Relaxed surfaces of Ba2ZnSe3 (Pnma)

Miller indices refer to the conventional cell with roughly a = 9.2 Å, b = 4.4 Å, c = 17.8 Å. A slab's termination, or an adsorbate's site, needn't be the most stable one. Unless it was free, the lattice is the bulk crystal's, which may come from another functional.

A (110) slab (24 Ba, 36 Se and 12 Zn atoms), relaxed in r2SCAN+rVV10:
72
Lattice="10.1134 0 0 0 17.6478 0 0 0 28.5824" pbc="T T F"
Se 4.724 13.865 8.079
Zn 4.583 11.503 8.357
Ba 5.716 16.961 8.548
Se 6.383 10.064 8.767
Se 7.503 1.887 9.206
Ba 1.748 13.894 9.178
Se 2.442 10.699 9.437
Se 3.464 1.14 9.669
Ba 8.035 5.009 9.694
Zn 5.357 2.528 10.032
Se 8.972 12.859 10.11
Ba 4.437 8.159 10.336
Ba 9.548 9.7 10.32
Se 5.003 4.901 10.378
Zn 8.638 15.161 10.477
Se 0.427 16.481 10.617
Ba 5.918 12.631 11.054
Se 1.3 7 11.244
Se 6.537 15.874 11.433
Ba 2.247 3.687 11.539
Se 7.531 7.596 11.729
Zn 2.594 11.249 11.899
Se 2.964 13.679 12.12
Ba 8.545 0.817 12.174
Se 9.132 4.032 12.415
Ba 3.505 16.951 12.363
Zn 9.519 6.497 12.696
Se 4.538 10.111 12.856
Ba 10.015 13.868 13.16
Se 5.454 1.829 13.302
Se 0.553 10.633 13.342
Ba 6.171 5.043 13.538
Se 1.453 1.253 13.808
Zn 6.632 15.282 13.959
Se 7.074 12.84 14.113
Ba 2.495 8.053 14.252
Ba 7.619 9.595 14.33
Se 3.04 4.808 14.47
Zn 3.482 2.366 14.624
Se 8.66 16.395 14.774
Ba 3.943 12.604 15.044
Se 9.56 7.015 15.24
Se 4.659 15.819 15.281
Ba 0.098 3.78 15.423
Se 5.576 7.537 15.726
Zn 0.594 11.151 15.887
Ba 6.609 0.696 16.219
Se 0.981 13.615 16.167
Ba 1.568 16.83 16.409
Se 7.15 3.969 16.463
Zn 7.519 6.399 16.684
Se 2.583 10.052 16.853
Ba 7.866 13.961 17.043
Se 3.577 1.774 17.15
Se 8.813 10.648 17.339
Ba 4.195 5.017 17.528
Se 9.686 1.167 17.965
Zn 1.475 2.486 18.106
Ba 5.677 9.488 18.246
Se 5.11 12.746 18.204
Ba 0.566 7.947 18.262
Se 1.141 4.788 18.472
Zn 4.757 15.119 18.55
Ba 2.079 12.639 18.889
Se 6.649 16.507 18.913
Se 7.672 6.948 19.146
Ba 8.366 3.754 19.404
Se 2.611 15.761 19.376
Se 3.73 7.584 19.815
Ba 4.397 0.687 20.034
Zn 5.531 6.144 20.225
Se 5.389 3.783 20.503
